Relaxed structures: Ba3Mg3AsP2H3

In Ba3Mg3AsP2H3, every P atom was replaced by N or Sb. Each began in the structure of Ba3Mg3AsP2H3, and the atoms and the lattice relaxed within its symmetry.

Ba3Mg3AsP2H3 (R3), relaxed in HSE06 (our DFT code):
{"group": "R3", "cell": {"a": 7.691, "c": 15.147}, "sites": [["As", "3a", 0, 0, 0.1498], ["Ba", "9b", 0.0008, 0.3314, 0.3298], ["H", "9b", 0.0032, 0.6695, 0.6347], ["Mg", "9b", 0.0073, 0.6734, 0.5069], ["P", "3a", 0, 0, 0.4812], ["P", "3a", 0, 0, 0.8141]]}

Ba3Mg3AsP2H3 (R3), relaxed in TM (VASP):
{"group": "R3", "cell": {"a": 7.7, "c": 14.605}, "sites": [["As", "3a", 0, 0, 0.8175], ["Ba", "9b", 0.0006, 0.332, 0.994], ["H", "9b", 0.0022, 0.6686, 0.3046], ["Mg", "9b", 0.0066, 0.6729, 0.1709], ["P", "3a", 0, 0, 0.15], ["P", "3a", 0, 0, 0.4832]]}

Ba3Mg3AsP2H3 (R3), relaxed in LAK (VASP):
{"group": "R3", "cell": {"a": 7.707, "c": 15.592}, "sites": [["As", "3a", 0, 0, 0.1499], ["Ba", "9b", 0.0009, 0.3309, 0.3312], ["H", "9b", 0.0043, 0.6704, 0.6315], ["Mg", "9b", 0.0084, 0.6744, 0.5087], ["P", "3a", 0, 0, 0.481], ["P", "3a", 0, 0, 0.8138]]}

Ba3Mg3AsP2H3 (R3), relaxed in HISS (our DFT code):
{"group": "R3", "cell": {"a": 7.67, "c": 15.192}, "sites": [["As", "3a", 0, 0, 0.8164], ["Ba", "9b", 0.0008, 0.3313, 0.9967], ["H", "9b", 0.0034, 0.6697, 0.3007], ["Mg", "9b", 0.0073, 0.6734, 0.1741], ["P", "3a", 0, 0, 0.1477], ["P", "3a", 0, 0, 0.4806]]}

Ba3Mg3AsP2H3 (R3), relaxed in vdW-DF-C09 (SIESTA):
{"group": "R3", "cell": {"a": 7.737, "c": 14.611}, "sites": [["As", "3a", 0, 0, 0.1497], ["Ba", "9b", 0.0007, 0.332, 0.3275], ["H", "9b", 0.0022, 0.6687, 0.6397], ["Mg", "9b", 0.0063, 0.6726, 0.5038], ["P", "3a", 0, 0, 0.4816], ["P", "3a", 0, 0, 0.8148]]}

Ba3Mg3AsN2H3 (R3), relaxed in PBEsol (our DFT code):
{"group": "R3", "cell": {"a": 6.789, "c": 16.575}, "sites": [["As", "3a", 0, 0, 0.8263], ["Ba", "9b", 0.0139, 0.3154, 0.0198], ["H", "9b", 0.0457, 0.6921, 0.2876], ["Mg", "9b", 0.0614, 0.7194, 0.1747], ["N", "3a", 0, 0, 0.1313], ["N", "3a", 0, 0, 0.4551]]}

Ba3Mg3AsN2H3 (R3), relaxed in r2SCAN (our DFT code):
{"group": "R3", "cell": {"a": 6.825, "c": 16.865}, "sites": [["As", "3a", 0, 0, 0.4917], ["Ba", "9b", 0.0139, 0.3162, 0.6877], ["H", "9b", 0.0481, 0.6948, 0.9524], ["Mg", "9b", 0.0605, 0.7188, 0.8417], ["N", "3a", 0, 0, 0.1233], ["N", "3a", 0, 0, 0.7985]]}

Ba3Mg3AsN2H3 (R3), relaxed in TM (VASP):
{"group": "R3", "cell": {"a": 6.832, "c": 16.369}, "sites": [["As", "3a", 0, 0, 0.8275], ["Ba", "9b", 0.0137, 0.3152, 0.017], ["H", "9b", 0.0458, 0.6918, 0.288], ["Mg", "9b", 0.0605, 0.718, 0.1747], ["N", "3a", 0, 0, 0.1348], ["N", "3a", 0, 0, 0.4576]]}

Ba3Mg3AsN2H3 (R3), relaxed in LAK (VASP):
{"group": "R3", "cell": {"a": 6.873, "c": 17.025}, "sites": [["As", "3a", 0, 0, 0.4916], ["Ba", "9b", 0.0125, 0.3165, 0.6882], ["H", "9b", 0.0474, 0.6967, 0.9514], ["Mg", "9b", 0.0599, 0.7184, 0.8416], ["N", "3a", 0, 0, 0.125], ["N", "3a", 0, 0, 0.7989]]}

Ba3Mg3AsN2H3 (R3), relaxed in HISS (our DFT code):
{"group": "R3", "cell": {"a": 6.786, "c": 16.919}, "sites": [["As", "3a", 0, 0, 0.4913], ["Ba", "9b", 0.0133, 0.3163, 0.6891], ["H", "9b", 0.048, 0.6961, 0.952], ["Mg", "9b", 0.0621, 0.7208, 0.8414], ["N", "3a", 0, 0, 0.1229], ["N", "3a", 0, 0, 0.7973]]}

Ba3Mg3Sb2AsH3 (R3), relaxed in TM (VASP):
{"group": "R3", "cell": {"a": 8.079, "c": 15.092}, "sites": [["As", "3a", 0, 0, 0.81], ["Ba", "9b", 0.0066, 0.3359, 0.3265], ["H", "9b", 0.0004, 0.6742, 0.9701], ["Mg", "9b", 0.0013, 0.6837, 0.8426], ["Sb", "3a", 0, 0, 0.1485], ["Sb", "3a", 0, 0, 0.4828]]}

Ba3Mg3Sb2AsH3 (R3), relaxed in LAK (VASP):
{"group": "R3", "cell": {"a": 8.132, "c": 16.116}, "sites": [["As", "3a", 0, 0, 0.8059], ["Ba", "9b", 0.0101, 0.3365, 0.3292], ["H", "9b", 0.001, 0.6805, 0.9647], ["Mg", "9b", 0.002, 0.6878, 0.8466], ["Sb", "3a", 0, 0, 0.1482], ["Sb", "3a", 0, 0, 0.4833]]}

Ba3Mg3Sb2AsH3 (R3), relaxed in HISS (our DFT code):
{"group": "R3", "cell": {"a": 8.058, "c": 15.71}, "sites": [["As", "3a", 0, 0, 0.1396], ["Ba", "9b", 0.0089, 0.3362, 0.6621], ["H", "9b", 0.0008, 0.6782, 0.2999], ["Mg", "9b", 0.0018, 0.6858, 0.1785], ["Sb", "3a", 0, 0, 0.4815], ["Sb", "3a", 0, 0, 0.8164]]}

Ba3Mg3Sb2AsH3 (R3), relaxed in vdW-DF-C09 (SIESTA):
{"group": "R3", "cell": {"a": 8.1, "c": 15.177}, "sites": [["As", "3a", 0, 0, 0.8059], ["Ba", "9b", 0.0077, 0.336, 0.327], ["H", "9b", 0.0007, 0.6754, 0.9714], ["Mg", "9b", 0.0015, 0.6841, 0.8432], ["Sb", "3a", 0, 0, 0.1468], ["Sb", "3a", 0, 0, 0.4815]]}
